Relaxed structures from a DFT study of the Si-terminated fluorite CoSi2(111) / about 10 Å of melt-quenched TaN / Si-terminated fluorite CoSi2(111) junction

They can include metastable forms and reference structures, such as a clean host or a free molecule. Learned potentials proposed many of the starting structures, and made any amorphous part.

The stack (48 Co, 31 N, 96 Si and 31 Ta atoms), relaxed in r2SCAN under constraints:
206
Lattice="7.5173 0 0 1.8793 9.7653 0 0 0 47" pbc="T T F"
Si 1.879 1.085 6.5
Si 5.638 1.085 6.5
Si 3.759 4.34 6.5
Si 7.517 4.34 6.5
Si 1.879 7.595 6.5
Si 5.638 7.595 6.5
Co 0 0 7.267
Co 3.759 0 7.267
Co 1.879 3.255 7.267
Co 5.638 3.255 7.267
Co 3.759 6.51 7.267
Co 7.517 6.51 7.267
Si 3.759 2.17 8.034
Si 7.517 2.17 8.034
Si 1.879 5.425 8.034
Si 5.638 5.425 8.034
Si 3.759 8.68 8.034
Si 7.517 8.68 8.034
Si 0 0 9.569
Si 3.759 0 9.569
Si 1.879 3.255 9.569
Si 5.638 3.255 9.569
Si 3.759 6.51 9.569
Si 7.517 6.51 9.569
Co 3.759 2.17 10.336
Co 7.517 2.17 10.336
Co 1.879 5.425 10.336
Co 5.638 5.425 10.336
Co 3.759 8.68 10.336
Co 7.517 8.68 10.336
Si 1.879 1.085 11.103
Si 5.638 1.085 11.103
Si 3.759 4.34 11.103
Si 7.517 4.34 11.103
Si 1.879 7.595 11.103
Si 5.638 7.595 11.103
Si 3.771 2.168 12.643
Si 7.528 2.171 12.634
Si 1.882 5.446 12.637
Si 5.644 5.437 12.632
Si 3.758 8.664 12.638
Si 7.515 8.657 12.646
Co 1.888 1.059 13.393
Co 5.659 1.054 13.405
Co 3.761 4.37 13.398
Co 7.527 4.366 13.399
Co 1.879 7.601 13.432
Co 5.627 7.588 13.422
Si 1.884 3.248 14.105
Si 5.646 3.255 14.079
Si 0.017 0 14.233
Si 3.751 6.513 14.226
Si 7.511 6.522 14.222
Si 5.648 9.758 14.193
Si 1.891 1.055 15.662
Si 5.671 1.071 15.674
Si 3.753 4.364 15.677
Si 7.516 4.361 15.682
Si 1.88 7.627 15.678
Si 5.606 7.593 15.69
Co 5.639 3.251 16.326
Co 1.892 3.194 16.369
Co 3.708 6.524 16.61
Co 7.494 6.587 16.58
Co 5.652 9.755 16.554
Co 1.939 9.736 16.652
Si 3.8 2.19 17.082
Si 7.505 2.239 17.124
Si 1.834 5.254 17.096
Si 5.659 5.335 17.116
Si 7.501 8.765 17.15
Si 3.854 8.731 17.265
Ta 1.776 7.395 18.565
N 3.991 7.427 18.58
N 7.456 2.734 18.949
N 1.829 5.147 18.893
N 5.593 5.16 18.937
Ta 4.048 0.378 19.085
Ta 2.108 2.799 19.072
Ta 5.294 3.036 19.078
N 7.672 8.8 19.063
Ta 6.171 7.136 19.323
Ta 7.14 0.64 19.403
N 2.074 0.894 19.76
Ta 7.588 4.64 19.967
Ta 3.69 5.665 19.993
N 3.649 3.593 20.199
N 5.273 1.483 20.48
N 2.299 7.151 20.662
Ta 3.666 8.72 20.653
N 5.839 8.688 20.837
N 6.863 6.255 21.145
Ta 7.983 8.081 21.144
N 0.012 0.005 21.318
N 7.627 3.556 21.711
Ta 2.326 3.978 21.833
Ta 1.413 1.462 21.869
Ta 5.303 3.155 21.977
N 4.301 5.234 22.04
Ta 4.234 0.458 22.218
Ta 5.339 7.173 22.37
N 3.357 2.324 22.55
Ta 2.612 6.609 22.655
Ta 7.516 5.318 22.898
N 5.738 1.437 23.155
N 8.316 7.376 23.264
Ta 8.744 9.444 23.437
N 6.079 8.772 23.633
N 6.233 3.931 23.817
N 0.841 1.19 23.859
N 1.866 4.766 23.893
N 4.089 7.07 24.067
Ta 4.151 9.386 24.231
Ta 2.24 2.698 24.468
Ta 6.568 2.169 24.818
Ta 5.18 5.351 24.829
Ta 7.116 7.642 25.159
N 3.2 1.231 25.444
N 8.029 9.665 25.424
N 0.7 3.01 25.841
Ta 1.602 5.143 25.965
N 1.459 7.186 26
Ta 3.393 7.488 25.956
N 6.966 5.564 26.063
N 3.209 9.462 26.274
N 3.675 5.526 26.501
N 5.522 2.316 26.597
Ta 4.573 0.482 26.704
Ta 1.619 1.434 27.067
Ta 3.97 3.618 27.062
Ta 6.843 3.82 27.186
N 6.74 8.181 27.228
Ta 5.481 6.416 27.361
Ta 8.984 8.912 27.444
Si 7.098 1.409 28.836
Si 1.545 4.626 28.762
Si 3.434 7.805 28.847
Si 3.409 1.344 28.945
Si 7.059 7.885 29.034
Si 5.251 4.598 29.198
Co 1.465 0.275 29.555
Co 5.296 0.284 29.57
Co 3.357 3.506 29.629
Co 7.182 3.524 29.641
Co 1.471 6.833 29.591
Co 5.24 6.772 29.779
Si 5.275 2.419 30.443
Si 3.292 5.707 30.429
Si 5.238 8.985 30.425
Si 9.03 8.982 30.434
Si 1.504 2.426 30.457
Si 7.193 5.697 30.458
Si 1.495 0.281 31.912
Si 5.263 0.276 31.919
Si 1.493 6.8 31.923
Si 3.369 3.532 31.956
Si 7.157 3.531 31.969
Si 5.258 6.804 32.04
Co 1.507 2.433 32.733
Co 5.262 2.449 32.709
Co 3.357 5.704 32.718
Co 7.148 5.703 32.734
Co 5.26 8.992 32.713
Co 9.018 8.959 32.709
Si 3.387 1.374 33.489
Si 7.137 1.357 33.477
Si 1.5 4.606 33.488
Si 5.251 4.619 33.48
Si 3.382 7.884 33.482
Si 7.138 7.886 33.482
Si 1.506 2.451 35.021
Si 5.265 2.451 35.021
Si 3.385 5.707 35.021
Si 7.144 5.707 35.021
Si 5.265 8.962 35.021
Si 9.023 8.962 35.021
Co 3.385 1.366 35.788
Co 7.144 1.366 35.788
Co 1.506 4.621 35.788
Co 5.265 4.621 35.788
Co 3.385 7.877 35.788
Co 7.144 7.877 35.788
Si 1.506 0.281 36.555
Si 5.265 0.281 36.555
Si 3.385 3.536 36.555
Si 7.144 3.536 36.555
Si 1.506 6.792 36.555
Si 5.265 6.792 36.555
Si 3.385 1.366 38.09
Si 7.144 1.366 38.09
Si 1.506 4.621 38.09
Si 5.265 4.621 38.09
Si 3.385 7.877 38.09
Si 7.144 7.877 38.09
Co 1.506 0.281 38.857
Co 5.265 0.281 38.857
Co 3.385 3.536 38.857
Co 7.144 3.536 38.857
Co 1.506 6.792 38.857
Co 5.265 6.792 38.857
Si 1.506 2.451 39.624
Si 5.265 2.451 39.624
Si 3.385 5.707 39.624
Si 7.144 5.707 39.624
Si 5.265 8.962 39.624
Si 9.023 8.962 39.624

The stack (48 Co, 31 N, 96 Si and 31 Ta atoms), relaxed in r2SCAN under constraints:
206
Lattice="7.5173 0 0 1.8793 9.7653 0 0 0 47" pbc="T T F"
Si 1.879 1.085 6.5
Si 5.638 1.085 6.5
Si 3.759 4.34 6.5
Si 7.517 4.34 6.5
Si 1.879 7.595 6.5
Si 5.638 7.595 6.5
Co 0 0 7.267
Co 3.759 0 7.267
Co 1.879 3.255 7.267
Co 5.638 3.255 7.267
Co 3.759 6.51 7.267
Co 7.517 6.51 7.267
Si 3.759 2.17 8.034
Si 7.517 2.17 8.034
Si 1.879 5.425 8.034
Si 5.638 5.425 8.034
Si 3.759 8.68 8.034
Si 7.517 8.68 8.034
Si 0 0 9.569
Si 3.759 0 9.569
Si 1.879 3.255 9.569
Si 5.638 3.255 9.569
Si 3.759 6.51 9.569
Si 7.517 6.51 9.569
Co 3.759 2.17 10.336
Co 7.517 2.17 10.336
Co 1.879 5.425 10.336
Co 5.638 5.425 10.336
Co 3.759 8.68 10.336
Co 7.517 8.68 10.336
Si 1.879 1.085 11.103
Si 5.638 1.085 11.103
Si 3.759 4.34 11.103
Si 7.517 4.34 11.103
Si 1.879 7.595 11.103
Si 5.638 7.595 11.103
Si 3.753 2.165 12.638
Si 7.521 2.179 12.642
Si 1.879 5.437 12.644
Si 5.652 5.426 12.631
Si 3.766 8.67 12.638
Si 7.529 8.68 12.64
Co 1.869 1.069 13.409
Co 5.639 1.088 13.397
Co 3.767 4.343 13.377
Co 7.523 4.354 13.434
Co 1.883 7.609 13.433
Co 5.658 7.587 13.401
Si 1.89 3.257 14.14
Si 7.505 0.012 14.207
Si 5.643 3.265 14.159
Si 3.771 6.505 14.151
Si 7.527 6.515 14.219
Si 5.637 9.748 14.156
Si 5.618 1.087 15.648
Si 3.785 4.383 15.639
Si 1.854 1.057 15.673
Si 7.507 4.359 15.726
Si 1.884 7.616 15.699
Si 5.659 7.558 15.673
Co 1.944 3.243 16.405
Co 5.599 3.242 16.453
Co 3.801 6.513 16.482
Co 5.621 9.717 16.489
Co 7.452 0.087 16.61
Co 7.551 6.533 16.615
Si 3.738 2.094 16.977
Si 7.61 2.307 17.118
Si 1.894 5.416 17.116
Si 3.661 8.658 17.101
Si 7.513 8.691 17.117
Si 5.707 5.377 17.336
Ta 5.668 1.332 18.7
N 2.307 4.842 18.714
N 7.172 2.844 18.787
Ta 3.757 6.486 18.996
N 7.421 8.949 19.005
Ta 5.287 9.214 19.016
Ta 3.521 3.253 19.213
Ta 7.394 6.88 19.194
Ta 2.07 9.128 19.423
N 1.842 0.404 19.88
N 1.889 7.117 19.867
N 5.386 7.412 19.869
Ta 6.174 4.178 19.993
Ta 1.039 2.282 20.118
N 4.221 4.962 20.461
N 5.04 2.304 20.588
Ta 2.086 5.153 20.777
N 7.37 5.656 21.028
Ta 3.367 1.139 21.198
N 8.984 9.294 21.44
Ta 5.605 7.126 21.863
Ta 6.481 1.567 21.993
Ta 8.495 7.411 21.996
N 1.259 1.867 22.207
Ta 4.495 3.782 22.178
N 4.638 8.922 22.247
Ta 7.893 3.932 22.544
N 2.505 4.216 22.661
Ta 2.815 9.533 22.97
N 4.295 1.481 23.121
N 4.79 5.732 23.053
N 6.894 7.98 23.136
N 6.123 3.322 23.352
Ta 2.765 5.886 23.924
N 1.988 7.839 23.882
Ta 5.699 9.48 23.915
N 6.91 0.779 23.953
N 7.711 5.48 23.957
Ta 2.384 2.585 24.166
N 2.095 0.458 24.661
N 4.028 3.587 24.929
Ta 5.55 4.921 24.863
Ta 5.678 2.024 25.007
Ta 7.682 7.305 24.952
N 4.046 6.376 25.463
N 6.16 8.595 25.644
Ta 2.061 9.515 25.583
Ta 8.355 4.494 25.745
N 1.681 2.577 26.067
N 6.612 3.4 26.122
N 6.771 5.948 26.291
N 4.275 1.485 26.424
N 8.469 8.13 26.669
N 3.58 8.564 26.769
Ta 5.209 7.268 26.89
Ta 2.485 0.639 27.005
Ta 3.533 3.529 27.021
N 2.21 4.895 27.134
Ta 2.443 6.85 27.058
Ta 7.302 9.729 27.176
Ta 7.69 2.06 27.533
Ta 6.121 4.643 27.863
Si 4.054 5.907 28.993
Si 2.158 9.119 29.041
Si 5.759 9.114 29.095
Si 5.747 2.474 29.16
Si 2.199 2.61 29.177
Si 7.869 5.869 29.195
Co 5.887 0.374 29.692
Co 4.055 3.74 29.713
Co 5.928 6.943 29.693
Co 2.178 6.953 29.706
Co 2.05 0.466 29.768
Co 7.756 3.618 29.785
Si 3.975 1.506 30.585
Si 7.728 1.487 30.631
Si 2.153 4.766 30.57
Si 5.912 4.792 30.621
Si 4.026 8.028 30.568
Si 7.795 8.018 30.568
Si 2.115 0.429 32.101
Si 5.885 0.415 32.079
Si 4.018 3.691 32.073
Si 7.779 3.678 32.096
Si 2.153 6.944 32.063
Si 5.906 6.949 32.055
Co 4.011 1.512 32.835
Co 2.144 4.773 32.842
Co 4.035 8.026 32.842
Co 7.781 8.02 32.842
Co 7.756 1.514 32.878
Co 5.895 4.777 32.854
Si 2.135 2.6 33.617
Si 5.879 2.607 33.627
Si 4.017 5.859 33.621
Si 7.782 5.856 33.62
Si 2.142 9.101 33.618
Si 5.906 9.11 33.62
Si 4.012 1.513 35.155
Si 7.771 1.513 35.155
Si 2.133 4.768 35.155
Si 5.891 4.768 35.155
Si 4.012 8.023 35.155
Si 7.771 8.023 35.155
Co 2.133 2.598 35.922
Co 5.891 2.598 35.922
Co 4.012 5.853 35.922
Co 7.771 5.853 35.922
Co 2.133 9.109 35.922
Co 5.891 9.109 35.922
Si 2.133 0.428 36.69
Si 5.891 0.428 36.69
Si 4.012 3.683 36.69
Si 7.771 3.683 36.69
Si 2.133 6.938 36.69
Si 5.891 6.938 36.69
Si 2.133 2.598 38.224
Si 5.891 2.598 38.224
Si 4.012 5.853 38.224
Si 7.771 5.853 38.224
Si 2.133 9.109 38.224
Si 5.891 9.109 38.224
Co 2.133 0.428 38.991
Co 5.891 0.428 38.991
Co 4.012 3.683 38.991
Co 7.771 3.683 38.991
Co 2.133 6.938 38.991
Co 5.891 6.938 38.991
Si 4.012 1.513 39.758
Si 7.771 1.513 39.758
Si 2.133 4.768 39.758
Si 5.891 4.768 39.758
Si 4.012 8.023 39.758
Si 7.771 8.023 39.758

The stack (48 Co, 31 N, 96 Si and 31 Ta atoms), relaxed in r2SCAN under constraints:
206
Lattice="7.5173 0 0 1.8793 9.7653 0 0 0 47" pbc="T T F"
Si 1.879 1.085 6.5
Si 5.638 1.085 6.5
Si 3.759 4.34 6.5
Si 7.517 4.34 6.5
Si 1.879 7.595 6.5
Si 5.638 7.595 6.5
Co 0 0 7.267
Co 3.759 0 7.267
Co 1.879 3.255 7.267
Co 5.638 3.255 7.267
Co 3.759 6.51 7.267
Co 7.517 6.51 7.267
Si 3.759 2.17 8.034
Si 7.517 2.17 8.034
Si 1.879 5.425 8.034
Si 5.638 5.425 8.034
Si 3.759 8.68 8.034
Si 7.517 8.68 8.034
Si 0 0 9.569
Si 3.759 0 9.569
Si 1.879 3.255 9.569
Si 5.638 3.255 9.569
Si 3.759 6.51 9.569
Si 7.517 6.51 9.569
Co 3.759 2.17 10.336
Co 7.517 2.17 10.336
Co 1.879 5.425 10.336
Co 5.638 5.425 10.336
Co 3.759 8.68 10.336
Co 7.517 8.68 10.336
Si 1.879 1.085 11.103
Si 5.638 1.085 11.103
Si 3.759 4.34 11.103
Si 7.517 4.34 11.103
Si 1.879 7.595 11.103
Si 5.638 7.595 11.103
Si 3.761 2.176 12.631
Si 7.527 2.187 12.63
Si 1.878 5.407 12.64
Si 5.645 5.426 12.638
Si 3.755 8.675 12.625
Si 7.522 8.667 12.632
Co 1.877 1.085 13.381
Co 5.655 1.086 13.362
Co 3.767 4.337 13.431
Co 1.89 7.577 13.432
Co 5.627 7.609 13.427
Co 7.515 4.332 13.463
Si 0.007 0.003 14.132
Si 3.767 0.036 14.173
Si 5.628 3.248 14.195
Si 1.896 3.263 14.2
Si 3.764 6.473 14.192
Si 7.51 6.492 14.159
Si 1.866 1.14 15.605
Si 5.689 1.115 15.568
Si 1.889 7.533 15.645
Si 5.614 7.534 15.627
Si 3.803 4.319 15.726
Si 7.465 4.313 15.735
Co 7.461 6.539 16.534
Co 9.379 9.763 16.512
Co 3.805 0.297 16.572
Co 5.597 3.114 16.588
Co 1.927 3.196 16.576
Co 3.807 6.521 16.634
Si 7.474 8.712 16.814
Si 3.784 8.809 16.841
Si 1.852 5.342 17.05
Si 7.543 2.193 17.152
Si 5.655 5.281 17.392
Si 3.756 2.407 17.896
Ta 2.064 7.673 18.455
Ta 5.474 8.05 18.497
Ta 5.805 0.686 18.722
N 1.71 5.498 18.826
Ta 1.416 0.471 19.086
N 7.43 2.03 19.051
N 7.595 8.244 19.172
Ta 1.464 3.413 19.356
Ta 5.984 3.528 19.429
Ta 3.778 5.564 19.372
Ta 7.306 6.099 19.478
N 5.098 9.572 19.897
N 5.285 6.819 20.108
Ta 3.805 1.884 20.488
N 2.638 7.098 20.613
N 5.585 0.635 20.846
N 2.825 4.018 20.754
N 7.512 4.398 20.816
Ta 8.626 8.759 20.913
N 0.974 0.057 21.06
Ta 4.21 8.24 21.195
N 5.25 3.313 21.372
N 7.659 6.845 21.452
Ta 5.634 5.544 21.696
Ta 1.767 5.475 21.884
Ta 1.531 1.323 22.506
N 3.551 1.229 22.62
Ta 7.092 3.359 22.562
N 3.711 5.525 22.671
N 5.386 7.589 22.715
Ta 5.59 0.946 22.858
Ta 3.756 3.499 22.934
N 1.624 3.467 23.097
N 8.639 9.057 23.16
Ta 7.458 7.499 23.379
N 5.779 4.386 23.714
N 1.413 6.241 23.76
N 7.327 1.842 24.052
Ta 5.178 9.253 24.051
Ta 4.872 6.163 24.358
Ta 0.565 0.034 24.792
N 3.526 3.209 25.005
N 3.755 8.013 24.964
N 4.735 0.721 25.121
N 6.367 7.707 25.097
Ta 5.596 2.785 25.229
Ta 1.335 3.03 25.289
Ta 2.221 6.741 25.477
N 1.613 4.929 26.189
N 5.448 5.136 26.187
N 9.081 8.526 26.199
N 1.06 1.182 26.429
Ta 3.21 1.521 26.401
Ta 3.55 4.484 26.837
Ta 5.081 7.293 26.788
Ta 7.348 9.272 26.781
Ta 7.24 5.009 27.02
N 4.822 2.683 27.194
N 5.168 9.365 27.295
N 7.117 7.047 27.415
Ta 7.06 2.027 27.619
Ta 2.996 9.113 27.663
Si 3.233 6.6 28.704
Si 1.482 3.337 28.773
Si 5.036 3.304 28.922
Si 3.298 0.074 29.097
Si 6.959 6.679 29.13
Si 6.828 0.051 29.226
Co 6.998 4.403 29.427
Co 3.241 4.46 29.501
Co 1.34 1.196 29.623
Co 5.01 7.662 29.737
Co 8.948 7.699 29.696
Co 5.097 1.189 29.767
Si 3.205 2.303 30.441
Si 1.365 5.501 30.389
Si 5.09 5.49 30.419
Si 7.003 2.311 30.475
Si 6.938 8.733 30.527
Si 3.251 8.811 30.541
Si 3.219 4.445 31.897
Si 6.984 4.441 31.886
Si 1.343 1.2 31.962
Si 5.084 1.19 32.03
Si 5.078 7.682 32.028
Si 8.862 7.684 31.999
Co 3.209 2.294 32.726
Co 6.98 2.286 32.732
Co 1.334 5.508 32.692
Co 5.107 5.499 32.704
Co 3.207 8.796 32.769
Co 6.967 8.765 32.758
Si 3.213 0.116 33.509
Si 6.961 0.109 33.507
Si 1.339 3.365 33.504
Si 5.098 3.357 33.503
Si 3.218 6.587 33.499
Si 6.981 6.587 33.504
Si 3.21 2.267 35.038
Si 6.968 2.267 35.038
Si 1.33 5.522 35.038
Si 5.089 5.522 35.038
Si 3.21 8.778 35.038
Si 6.968 8.778 35.038
Co 3.21 0.097 35.806
Co 6.968 0.097 35.806
Co 1.33 3.352 35.806
Co 5.089 3.352 35.806
Co 3.21 6.608 35.806
Co 6.968 6.608 35.806
Si 1.33 1.182 36.573
Si 5.089 1.182 36.573
Si 3.21 4.437 36.573
Si 6.968 4.437 36.573
Si 5.089 7.693 36.573
Si 8.848 7.693 36.573
Si 3.21 0.097 38.107
Si 6.968 0.097 38.107
Si 1.33 3.352 38.107
Si 5.089 3.352 38.107
Si 3.21 6.608 38.107
Si 6.968 6.608 38.107
Co 1.33 1.182 38.875
Co 5.089 1.182 38.875
Co 3.21 4.437 38.875
Co 6.968 4.437 38.875
Co 5.089 7.693 38.875
Co 8.848 7.693 38.875
Si 3.21 2.267 39.642
Si 6.968 2.267 39.642
Si 1.33 5.522 39.642
Si 5.089 5.522 39.642
Si 3.21 8.778 39.642
Si 6.968 8.778 39.642

One of the parted halves (24 Co and 48 Si atoms), relaxed in r2SCAN with the first 36 atoms held:
72
Lattice="7.5173 0 0 1.8793 9.7653 0 0 0 47" pbc="T T F"
Si 1.879 1.085 6.5
Si 5.638 1.085 6.5
Si 3.759 4.34 6.5
Si 7.517 4.34 6.5
Si 1.879 7.595 6.5
Si 5.638 7.595 6.5
Co 0 0 7.267
Co 3.759 0 7.267
Co 1.879 3.255 7.267
Co 5.638 3.255 7.267
Co 3.759 6.51 7.267
Co 7.517 6.51 7.267
Si 3.759 2.17 8.034
Si 7.517 2.17 8.034
Si 1.879 5.425 8.034
Si 5.638 5.425 8.034
Si 3.759 8.68 8.034
Si 7.517 8.68 8.034
Si 0 0 9.569
Si 3.759 0 9.569
Si 1.879 3.255 9.569
Si 5.638 3.255 9.569
Si 3.759 6.51 9.569
Si 7.517 6.51 9.569
Co 3.759 2.17 10.336
Co 7.517 2.17 10.336
Co 1.879 5.425 10.336
Co 5.638 5.425 10.336
Co 3.759 8.68 10.336
Co 7.517 8.68 10.336
Si 1.879 1.085 11.103
Si 5.638 1.085 11.103
Si 3.759 4.34 11.103
Si 7.517 4.34 11.103
Si 1.879 7.595 11.103
Si 5.638 7.595 11.103
Si 3.768 2.16 12.65
Si 7.527 2.16 12.651
Si 1.889 5.416 12.65
Si 5.647 5.415 12.65
Si 3.768 8.67 12.651
Si 7.527 8.67 12.651
Co 1.889 1.076 13.395
Co 5.647 1.076 13.395
Co 3.768 4.331 13.396
Co 7.527 4.332 13.395
Co 1.888 7.587 13.395
Co 5.647 7.586 13.395
Si 1.887 3.248 14.168
Si 5.646 3.247 14.168
Si 3.767 6.502 14.168
Si 7.525 6.503 14.168
Si 1.887 9.758 14.168
Si 5.646 9.758 14.168
Si 1.89 1.075 15.699
Si 5.649 1.075 15.699
Si 3.77 4.33 15.699
Si 7.529 4.33 15.699
Si 1.89 7.585 15.699
Si 5.649 7.585 15.699
Co 1.89 3.245 16.453
Co 5.65 3.245 16.452
Co 3.769 6.5 16.453
Co 7.528 6.5 16.453
Co 1.89 9.756 16.453
Co 5.648 9.755 16.452
Si 3.77 2.161 17.102
Si 7.528 2.161 17.102
Si 1.89 5.416 17.103
Si 5.649 5.416 17.103
Si 3.768 8.671 17.103
Si 7.527 8.671 17.103

One of the parted halves (24 Co, 31 N, 48 Si and 31 Ta atoms), relaxed in r2SCAN with the first 36 atoms held:
134
Lattice="7.5173 0 0 1.8793 9.7653 0 0 0 47" pbc="T T F"
Si 1.506 2.451 35.021
Si 5.265 2.451 35.021
Si 3.385 5.707 35.021
Si 7.144 5.707 35.021
Si 5.265 8.962 35.021
Si 9.023 8.962 35.021
Co 3.385 1.366 35.788
Co 7.144 1.366 35.788
Co 1.506 4.621 35.788
Co 5.265 4.621 35.788
Co 3.385 7.877 35.788
Co 7.144 7.877 35.788
Si 1.506 0.281 36.555
Si 5.265 0.281 36.555
Si 3.385 3.536 36.555
Si 7.144 3.536 36.555
Si 1.506 6.792 36.555
Si 5.265 6.792 36.555
Si 3.385 1.366 38.09
Si 7.144 1.366 38.09
Si 1.506 4.621 38.09
Si 5.265 4.621 38.09
Si 3.385 7.877 38.09
Si 7.144 7.877 38.09
Co 1.506 0.281 38.857
Co 5.265 0.281 38.857
Co 3.385 3.536 38.857
Co 7.144 3.536 38.857
Co 1.506 6.792 38.857
Co 5.265 6.792 38.857
Si 1.506 2.451 39.624
Si 5.265 2.451 39.624
Si 3.385 5.707 39.624
Si 7.144 5.707 39.624
Si 5.265 8.962 39.624
Si 9.023 8.962 39.624
N 1.85 5.221 18.785
Ta 1.676 7.303 18.782
N 3.962 7.423 18.812
N 7.424 2.785 18.946
N 7.634 8.783 18.916
N 5.55 5.123 19.004
Ta 5.315 3.09 19.14
Ta 1.994 2.724 19.157
Ta 4.109 0.404 19.346
Ta 6.035 7.108 19.346
Ta 7.107 0.703 19.443
N 1.947 0.757 19.482
Ta 7.619 4.772 19.793
Ta 3.622 5.586 19.92
N 3.589 3.518 20.179
N 5.311 1.492 20.53
Ta 3.632 8.663 20.569
N 2.222 7.103 20.693
N 5.805 8.657 20.858
N 6.847 6.28 21.132
Ta 7.909 8.123 21.115
N 7.498 0.007 21.296
N 7.493 3.708 21.632
Ta 1.486 1.364 21.849
Ta 2.221 3.906 21.788
Ta 5.295 3.184 21.962
N 4.24 5.191 22.029
Ta 4.202 0.466 22.262
Ta 5.325 7.159 22.375
N 3.364 2.373 22.614
Ta 2.584 6.569 22.637
Ta 7.475 5.318 22.889
N 5.736 1.451 23.159
N 8.315 7.378 23.264
Ta 8.748 9.438 23.413
N 6.04 8.739 23.64
N 0.834 1.177 23.831
N 6.205 3.918 23.839
N 1.822 4.738 23.87
N 4.044 7.054 24.065
Ta 4.133 9.359 24.234
Ta 2.206 2.663 24.446
Ta 6.583 2.145 24.809
Ta 5.17 5.359 24.824
Ta 7.104 7.641 25.152
N 3.183 1.203 25.425
N 8.022 9.662 25.402
N 0.696 3.012 25.848
Ta 1.596 5.129 25.946
N 1.45 7.172 25.999
Ta 3.382 7.469 25.971
N 6.96 5.562 26.054
N 3.192 9.451 26.265
N 3.668 5.513 26.504
N 5.506 2.332 26.576
Ta 4.567 0.49 26.69
Ta 1.611 1.423 27.059
Ta 3.957 3.619 27.091
Ta 6.837 3.818 27.18
N 6.736 8.185 27.225
Ta 5.481 6.415 27.358
Ta 8.973 8.907 27.433
Si 7.092 1.407 28.83
Si 1.54 4.63 28.759
Si 3.43 7.805 28.847
Si 3.405 1.345 28.936
Si 7.054 7.887 29.032
Si 5.254 4.604 29.201
Co 1.462 0.278 29.548
Co 5.291 0.286 29.567
Co 3.356 3.508 29.626
Co 7.18 3.523 29.638
Co 1.467 6.836 29.593
Co 5.237 6.774 29.78
Si 5.272 2.42 30.443
Si 3.288 5.709 30.429
Si 5.234 8.988 30.422
Si 9.027 8.984 30.431
Si 1.502 2.427 30.456
Si 7.192 5.698 30.458
Si 1.493 0.282 31.909
Si 5.261 0.277 31.917
Si 1.491 6.802 31.924
Si 3.367 3.533 31.956
Si 7.155 3.531 31.967
Si 5.258 6.804 32.04
Co 1.506 2.434 32.732
Co 5.26 2.45 32.709
Co 3.355 5.705 32.718
Co 7.146 5.703 32.734
Co 5.258 8.993 32.712
Co 9.017 8.96 32.708
Si 3.385 1.375 33.489
Si 7.135 1.358 33.477
Si 1.498 4.606 33.488
Si 5.249 4.619 33.479
Si 3.38 7.885 33.482
Si 7.136 7.887 33.481
